Relaxed structures from a DFT study of [AlMe2Cl]2 adsorbed on hydroxylated α-Al2O3(0001), with 15.3 bridging OH per nm²

They can include metastable forms and reference structures, such as a clean host or a free molecule. Learned potentials proposed many of the starting structures, and made any amorphous part.

A slab (Al51C4Cl2H33O84), relaxed in r2SCAN+rVV10 with the first 35 atoms held:
174
Lattice="12.5758 0 0 -6.2879 10.891 0 0 0 31" pbc="T T F"
Al 0.001 0 5
Al 8.085 1.556 5
Al 3.594 3.112 5
Al -0.897 4.668 5
Al 7.187 6.224 5
Al 2.696 7.78 5
Al -1.796 9.335 5
O 11.002 0.59 5.137
O 1.299 1.069 5.137
O 3.871 1.453 5.137
O 6.511 2.146 5.137
O 9.383 2.625 5.137
O -0.621 3.009 5.137
O 2.019 3.702 5.137
O 4.892 4.181 5.137
O 7.464 4.565 5.137
O -2.472 5.258 5.137
O 0.401 5.737 5.137
O 2.972 6.121 5.137
O 5.612 6.814 5.137
O -4.091 7.293 5.137
O -1.519 7.677 5.137
O 1.121 8.369 5.137
O 3.994 8.848 5.137
O 6.565 9.233 5.137
O -3.37 9.925 5.137
O -0.498 10.404 5.137
O 2.074 10.789 5.137
Al 5.391 1.038 6.002
Al 0.899 2.594 6.002
Al 8.984 4.149 6.002
Al 4.492 5.705 6.002
Al 0.001 7.261 6.002
Al -4.49 8.817 6.002
Al 3.594 10.373 6.002
Al 2.696 0.519 6.279
Al 10.778 2.074 6.281
Al 6.291 3.633 6.281
Al 1.798 5.19 6.281
Al -2.694 6.741 6.282
Al 5.389 8.298 6.281
Al 0.901 9.853 6.281
O 4.273 0.067 7.285
O 6.785 0.557 7.276
O 9.596 0.931 7.277
O -0.215 1.623 7.28
O 2.3 2.119 7.283
O 5.101 2.485 7.28
O 7.87 3.178 7.275
O 10.386 3.67 7.278
O 0.617 4.042 7.289
O 3.371 4.733 7.281
O 5.892 5.229 7.276
O 8.703 5.603 7.277
O -1.11 6.287 7.283
O 1.399 6.778 7.278
O 4.207 7.155 7.278
O 6.974 7.847 7.28
O -3.092 8.343 7.279
O -0.282 8.712 7.277
O 2.479 9.399 7.277
O 4.99 9.893 7.271
O -4.772 10.274 7.285
Al 3.595 3.12 8.145
Al -1.786 9.329 8.143
Al 6.276 10.886 8.143
Al 8.087 1.555 8.153
Al -0.901 4.667 8.158
Al 7.192 6.223 8.156
Al 2.695 7.779 8.155
Al 5.398 1.038 8.604
Al 0.888 2.609 8.606
Al 8.986 4.149 8.612
Al 4.496 5.718 8.614
Al 0.005 7.249 8.62
Al -4.497 8.812 8.612
Al 3.581 10.368 8.618
O 6.699 2.038 9.446
O 4.716 4.075 9.442
O 8.345 0.116 9.459
O 11.185 0.479 9.46
O 1.112 0.992 9.465
O 3.862 1.668 9.484
O 9.191 2.513 9.455
O -0.624 3.223 9.481
O 2.206 3.566 9.511
O 7.474 4.8 9.455
O -2.282 5.144 9.465
O 0.227 5.61 9.479
O 2.973 6.338 9.464
O 5.804 6.709 9.465
O 8.309 7.195 9.472
O -1.528 7.89 9.455
O 1.307 8.253 9.452
O 3.813 8.739 9.461
O 6.563 9.468 9.452
O -3.17 9.818 9.473
O -0.699 10.303 9.478
Al 2.676 0.51 10.294
Al 10.742 2.059 10.398
Al 6.324 3.648 10.378
Al 1.82 5.185 10.411
Al -2.688 6.731 10.412
Al 5.394 8.304 10.405
Al 0.904 9.836 10.408
Al 12.554 0.031 10.716
Al 8.039 1.565 10.728
Al 3.648 3.152 10.715
Al -0.913 4.673 10.726
Al 7.171 6.256 10.734
Al 2.676 7.791 10.727
Al -1.801 9.314 10.71
H 5.048 0.509 11.54
O 5.179 2.672 11.502
O -0.273 8.872 11.54
O -4.727 10.494 11.496
O 6.882 0.447 11.589
O 9.575 1.092 11.554
O -0.462 1.535 11.632
O 7.674 3.103 11.606
O 10.51 3.559 11.586
H 8.444 3.694 11.646
O 0.633 4.144 11.632
O 3.18 4.636 11.62
O 6.04 5.124 11.589
O 8.712 5.785 11.575
O -1.305 6.194 11.622
O 1.534 6.651 11.578
O 4.219 7.332 11.568
O 6.771 7.781 11.621
O -2.934 8.247 11.625
O 2.272 9.317 11.599
O 5.155 9.797 11.603
H 3.016 9.939 11.644
O 4.168 0.061 11.676
H 0.12 2.304 11.662
H 3.909 5.275 11.703
H -0.567 6.828 11.659
H 7.534 8.38 11.651
O 2.645 1.981 11.819
H 1.845 2.475 12.05
H 5.343 2.8 12.439
H 7.139 0.221 12.492
H 9.705 1.218 12.496
H -1.839 3.324 12.488
H 0.729 4.546 12.502
H 6.354 4.846 12.453
H 8.876 6.007 12.492
H 1.734 6.554 12.516
H 4.364 7.523 12.495
H -2.585 8.043 12.5
H -0.217 9.057 12.49
H 5.459 9.55 12.48
H -4.622 10.595 12.453
Al 3.532 0.915 13.24
H 2.534 10.671 13.766
H 2.242 7.864 13.891
H 5.747 2.051 14.096
H 1.081 0.583 14.185
H 4.371 3.17 14.218
H -4.387 9.903 14.179
C 2.059 0.093 14.272
C 4.671 2.116 14.291
H 0.744 7.048 14.416
Cl -1.165 9.638 14.376
H 7.756 1.018 14.486
C 8.296 0.085 14.678
C 1.568 7.695 14.739
H 2.376 0.229 15.311
H 4.564 1.836 15.343
H 9.061 0.323 15.425
Al 0.916 9.465 15.353
H 2.122 7.161 15.516
Cl 0.513 9.598 17.449

A slab (Al51C4Cl2H33O84), relaxed in r2SCAN+rVV10 with the first 35 atoms held:
174
Lattice="12.5758 0 0 -6.2879 10.891 0 0 0 31" pbc="T T F"
Al 0.001 0 5
Al 8.085 1.556 5
Al 3.594 3.112 5
Al -0.897 4.668 5
Al 7.187 6.224 5
Al 2.696 7.78 5
Al -1.796 9.335 5
O 11.002 0.59 5.137
O 1.299 1.069 5.137
O 3.871 1.453 5.137
O 6.511 2.146 5.137
O 9.383 2.625 5.137
O -0.621 3.009 5.137
O 2.019 3.702 5.137
O 4.892 4.181 5.137
O 7.464 4.565 5.137
O -2.472 5.258 5.137
O 0.401 5.737 5.137
O 2.972 6.121 5.137
O 5.612 6.814 5.137
O -4.091 7.293 5.137
O -1.519 7.677 5.137
O 1.121 8.369 5.137
O 3.994 8.848 5.137
O 6.565 9.233 5.137
O -3.37 9.925 5.137
O -0.498 10.404 5.137
O 2.074 10.789 5.137
Al 5.391 1.038 6.002
Al 0.899 2.594 6.002
Al 8.984 4.149 6.002
Al 4.492 5.705 6.002
Al 0.001 7.261 6.002
Al -4.49 8.817 6.002
Al 3.594 10.373 6.002
Al 2.696 0.519 6.28
Al 10.779 2.076 6.282
Al 6.29 3.632 6.28
Al 1.796 5.187 6.282
Al -2.694 6.741 6.282
Al 5.389 8.296 6.281
Al 0.899 9.854 6.279
O 4.274 0.065 7.279
O 6.791 0.561 7.277
O 9.6 0.932 7.278
O -0.21 1.619 7.287
O 2.296 2.111 7.284
O 5.109 2.492 7.273
O 7.871 3.178 7.279
O 10.384 3.67 7.277
O 0.614 4.043 7.278
O 3.377 4.734 7.278
O 5.889 5.229 7.278
O 8.698 5.602 7.277
O -1.115 6.29 7.28
O 1.397 6.782 7.276
O 4.206 7.156 7.279
O 6.966 7.847 7.284
O -3.097 8.341 7.281
O -0.285 8.713 7.274
O 2.479 9.401 7.278
O 4.994 9.889 7.281
O -4.78 10.266 7.283
Al 3.598 3.117 8.147
Al 7.185 6.22 8.15
Al 2.692 7.777 8.149
Al -1.794 9.334 8.146
Al 6.285 10.886 8.147
Al 8.092 1.558 8.154
Al -0.897 4.666 8.155
Al 5.404 1.042 8.602
Al 0.897 2.592 8.617
Al 8.982 4.152 8.615
Al 4.485 5.71 8.616
Al -0.009 7.261 8.612
Al -4.499 8.811 8.614
Al 3.588 10.371 8.612
O 3.887 1.691 9.441
O 8.362 0.122 9.463
O 11.193 0.483 9.453
O 1.125 0.937 9.493
O 6.699 2.036 9.465
O 9.201 2.519 9.466
O -0.62 3.228 9.468
O 2.204 3.591 9.46
O 4.705 4.082 9.469
O 7.457 4.786 9.458
O -2.288 5.149 9.464
O 0.21 5.631 9.464
O 2.961 6.343 9.463
O 5.789 6.704 9.478
O 8.284 7.183 9.465
O -1.531 7.908 9.455
O 1.296 8.261 9.461
O 3.8 8.737 9.46
O 6.57 9.445 9.501
O -3.21 9.83 9.476
O -0.685 10.3 9.456
Al 2.748 0.557 10.342
Al 10.783 2.075 10.396
Al 6.288 3.627 10.392
Al 1.789 5.184 10.393
Al -2.701 6.75 10.403
Al 5.361 8.285 10.406
Al 0.899 9.858 10.394
Al 12.541 0.006 10.709
Al 8.067 1.576 10.727
Al 3.57 3.144 10.723
Al -0.926 4.697 10.729
Al 7.176 6.233 10.715
Al 2.648 7.796 10.717
Al -1.8 9.355 10.713
O 2.427 1.978 11.542
O -2.98 8.264 11.538
O 6.931 0.451 11.6
O 9.611 1.103 11.57
O -0.395 1.525 11.621
H 0.34 2.164 11.621
O 5.104 2.657 11.567
O 7.663 3.098 11.622
O -2.048 3.554 11.601
H 8.418 3.71 11.646
O 0.614 4.208 11.568
O 3.154 4.649 11.632
O 6.054 5.108 11.622
O 8.71 5.778 11.56
O -1.335 6.218 11.621
O 1.525 6.667 11.601
O 4.176 7.329 11.589
O 6.77 7.771 11.614
O -0.275 8.883 11.562
O 2.265 9.323 11.618
O 5.096 9.787 11.558
H 3.018 9.937 11.628
O -2.236 10.874 11.591
H 4.79 0.613 11.667
H 3.9 5.27 11.679
H -0.591 6.84 11.671
H -4.624 9.436 11.676
O -4.837 10.391 11.822
H 2.701 1.737 12.434
H 6.458 4.795 12.437
H 7.279 0.181 12.453
H 9.769 1.335 12.486
H 5.254 2.885 12.484
H -1.725 3.321 12.475
H 0.784 4.445 12.48
H 8.906 5.904 12.49
H 1.882 6.408 12.454
H 4.24 7.574 12.515
H 6.461 7.599 12.508
H -2.843 8.073 12.469
H -0.12 9.086 12.484
H 5.264 9.709 12.5
H 5.407 6.36 13.739
Al -4.914 10.698 13.663
H 3.632 1.068 14.087
H 8.136 4.721 14.124
H 5.041 10.124 14.227
H 2.27 2.186 14.33
H 11.803 0.912 14.368
C 2.593 1.143 14.423
H 5.262 8.022 14.383
Cl -3.948 8.736 14.432
H -3.021 5.7 14.523
C 5.879 10.776 14.485
C 5.579 6.999 14.61
C 8.562 5.396 14.875
H 4.894 6.647 15.39
Al 7.401 6.911 15.366
H 2.608 0.935 15.498
H 6.041 10.616 15.557
H 8.737 4.785 15.766
Cl 7.43 7.441 17.43

A slab (Al49H21O84), relaxed in r2SCAN+rVV10 with the first 35 atoms held:
154
Lattice="12.5758 0 0 -6.2879 10.891 0 0 0 24" pbc="T T F"
Al 0.001 0 5
Al 8.085 1.556 5
Al 3.594 3.112 5
Al -0.897 4.668 5
Al 7.187 6.224 5
Al 2.696 7.78 5
Al -1.796 9.335 5
O 11.002 0.59 5.137
O 1.299 1.069 5.137
O 3.871 1.453 5.137
O 6.511 2.146 5.137
O 9.383 2.625 5.137
O -0.621 3.009 5.137
O 2.019 3.702 5.137
O 4.892 4.181 5.137
O 7.464 4.565 5.137
O -2.472 5.258 5.137
O 0.401 5.737 5.137
O 2.972 6.121 5.137
O 5.612 6.814 5.137
O -4.091 7.293 5.137
O -1.519 7.677 5.137
O 1.121 8.369 5.137
O 3.994 8.848 5.137
O 6.565 9.233 5.137
O -3.37 9.925 5.137
O -0.498 10.404 5.137
O 2.074 10.789 5.137
Al 5.391 1.038 6.002
Al 0.899 2.594 6.002
Al 8.984 4.149 6.002
Al 4.492 5.705 6.002
Al 0.001 7.261 6.002
Al -4.49 8.817 6.002
Al 3.594 10.373 6.002
Al 2.696 0.519 6.282
Al 10.779 2.074 6.28
Al 6.289 3.631 6.281
Al 1.798 5.187 6.281
Al -2.694 6.744 6.281
Al 5.391 8.299 6.282
Al 0.898 9.854 6.281
O 4.275 0.066 7.28
O 6.788 0.559 7.275
O 9.596 0.932 7.278
O -0.218 1.622 7.282
O 2.296 2.115 7.279
O 5.106 2.489 7.277
O 7.868 3.179 7.279
O 10.383 3.669 7.279
O 0.612 4.044 7.28
O 3.379 4.733 7.28
O 5.894 5.23 7.278
O 8.702 5.601 7.278
O -1.112 6.287 7.283
O 1.399 6.78 7.28
O 4.209 7.157 7.278
O 6.971 7.848 7.282
O -3.092 8.34 7.278
O -0.283 8.71 7.279
O 2.478 9.399 7.28
O 4.992 9.894 7.279
O -4.777 10.271 7.281
Al 8.082 1.554 8.149
Al -0.899 4.664 8.148
Al 2.698 7.777 8.15
Al 12.575 -0.001 8.155
Al 3.595 3.11 8.153
Al 7.192 6.228 8.153
Al -1.796 9.335 8.153
Al 5.385 1.036 8.613
Al 0.897 2.593 8.609
Al 8.979 4.152 8.608
Al 4.499 5.707 8.609
Al -0.004 7.26 8.613
Al -4.491 8.825 8.618
Al 3.585 10.371 8.611
O 8.352 0.116 9.46
O 11.18 0.476 9.467
O 1.101 0.976 9.479
O 3.871 1.678 9.463
O 6.694 2.035 9.462
O 9.187 2.518 9.458
O -0.624 3.224 9.477
O 2.203 3.595 9.463
O 4.716 4.077 9.462
O 7.468 4.795 9.463
O -2.284 5.146 9.464
O 0.221 5.622 9.476
O 2.977 6.346 9.458
O 5.799 6.707 9.469
O 8.302 7.191 9.466
O -1.521 7.897 9.465
O 1.304 8.249 9.47
O 3.805 8.744 9.467
O 6.567 9.463 9.473
O -3.192 9.82 9.473
O -0.682 10.295 9.459
Al 2.691 0.536 10.422
Al 10.744 2.06 10.376
Al 6.304 3.639 10.39
Al 1.821 5.182 10.364
Al -2.69 6.742 10.392
Al 5.391 8.302 10.391
Al 0.894 9.847 10.387
Al 12.555 0.029 10.73
Al 8.039 1.571 10.722
Al 3.62 3.12 10.725
Al -0.919 4.678 10.713
Al 7.169 6.253 10.725
Al 2.671 7.796 10.722
Al -1.823 9.365 10.722
O 6.927 0.434 11.612
O 9.573 1.087 11.557
O 2.515 2.017 11.64
O 5.154 2.653 11.55
O 7.673 3.103 11.623
O 10.507 3.561 11.587
H 8.436 3.705 11.635
O 0.624 4.152 11.606
O 3.178 4.649 11.609
O 6.042 5.12 11.605
H 3.928 5.268 11.645
O 8.709 5.773 11.57
O -1.307 6.192 11.632
O 1.554 6.639 11.611
O 4.212 7.324 11.57
O 6.764 7.773 11.631
O -2.942 8.221 11.604
O -0.282 8.87 11.567
O 2.265 9.312 11.63
O 5.139 9.783 11.612
O -4.781 10.482 11.607
O -2.226 10.877 11.614
H 4.79 0.622 11.683
O -0.506 1.524 11.654
H 0.095 2.272 11.725
H 1.717 2.55 11.722
H -0.567 6.823 11.654
H 7.514 8.391 11.667
H 3.017 9.927 11.65
H 7.33 0.153 12.437
H 6.417 4.828 12.439
H 1.984 6.362 12.424
H 5.545 9.506 12.438
H 9.774 1.309 12.465
H 5.278 2.83 12.481
H -1.776 3.316 12.466
H 0.746 4.55 12.47
H 8.869 6.039 12.475
H 4.382 7.587 12.474
H -2.57 7.966 12.451
H -0.121 9.143 12.469
H -4.573 10.867 12.462

The free adsorbate (Al2C4Cl2H12), relaxed in r2SCAN+rVV10:
20
Al2C4Cl2H12
Al -1.407 0.809 -0.012
C -1.225 2.738 0.005
H -1.691 3.191 -0.875
H -1.709 3.177 0.883
H -0.18 3.054 0.019
C -3.054 -0.212 -0.041
H -3.652 0.021 -0.926
H -3.676 0.009 0.831
H -2.871 -1.289 -0.046
Cl -0.047 -0.056 1.646
Al 1.391 -0.835 0.011
C 1.301 -2.771 -0.001
H 1.784 -3.198 0.883
H 1.808 -3.189 -0.874
H 0.271 -3.136 -0.017
C 2.988 0.262 0.036
H 3.6 0.058 0.919
H 3.617 0.07 -0.838
H 2.755 1.329 0.041
Cl -0.005 -0.032 -1.647
